Relaxed surfaces of SiGe3Nb8Te16 (P-1)

Miller indices refer to the conventional cell with roughly a = 7.5 Å, b = 10.2 Å, c = 10.2 Å, alpha = 101.8°, beta = 100.4°, gamma = 100.4°. A slab's termination, or an adsorbate's site, needn't be the most stable one. Unless it was free, the lattice is the bulk crystal's, which may come from another functional.

A (100) slab (6 Ge, 16 Nb, 2 Si and 32 Te atoms), relaxed in r2SCAN+rVV10:
56
Lattice="10.2091 0 0 -2.0887 10.0375 0 0 0 25.8173" pbc="T T F"
Te 4.208 0.334 7.395
Te 7.358 1.341 7.392
Te 0.85 2.469 7.399
Te 4.589 4.218 7.396
Te 8.294 5.343 7.389
Te 1.234 6.349 7.399
Te 4.977 7.527 7.42
Te -1.627 9.197 7.417
Nb 2.085 0.548 9.289
Nb 9.464 1.09 9.293
Nb 5.238 2.174 9.288
Ge 2.719 3.342 9.286
Ge 7.824 3.341 9.286
Nb 0.202 4.512 9.293
Nb 6.186 5.594 9.288
Nb 3.356 6.136 9.292
Nb -0.918 7.174 9.288
Ge 1.675 8.36 9.286
Si 6.779 8.36 9.285
Nb 4.269 9.55 9.292
Te 4.202 0.335 11.177
Te 7.361 1.342 11.192
Te 0.851 2.472 11.187
Te 4.592 4.212 11.177
Te 8.288 5.345 11.184
Te 1.238 6.351 11.187
Te 4.977 7.531 11.163
Te -1.625 9.19 11.157
Te 9.723 0.803 14.64
Te 3.255 2.542 14.63
Te 6.954 3.673 14.625
Te -0.097 4.679 14.64
Te 0.779 8.701 14.631
Te 3.939 9.707 14.634
Te 3.642 5.862 14.661
Te 7.249 7.521 14.654
Nb 3.904 0.503 16.525
Ge 1.387 1.673 16.531
Ge 6.491 1.673 16.531
Nb 9.077 2.84 16.53
Nb 4.851 3.924 16.524
Nb 2.021 4.466 16.529
Nb 7.957 5.502 16.526
Ge 0.342 6.692 16.531
Si 5.447 6.692 16.532
Nb 2.935 7.878 16.53
Nb -1.339 8.916 16.525
Nb 6.04 9.458 16.53
Te 9.726 0.797 18.422
Te 3.256 2.546 18.418
Te 6.957 3.674 18.425
Te -0.102 4.68 18.422
Te 3.645 5.855 18.4
Te 7.249 7.525 18.397
Te 0.783 8.703 18.418
Te 3.932 9.709 18.428
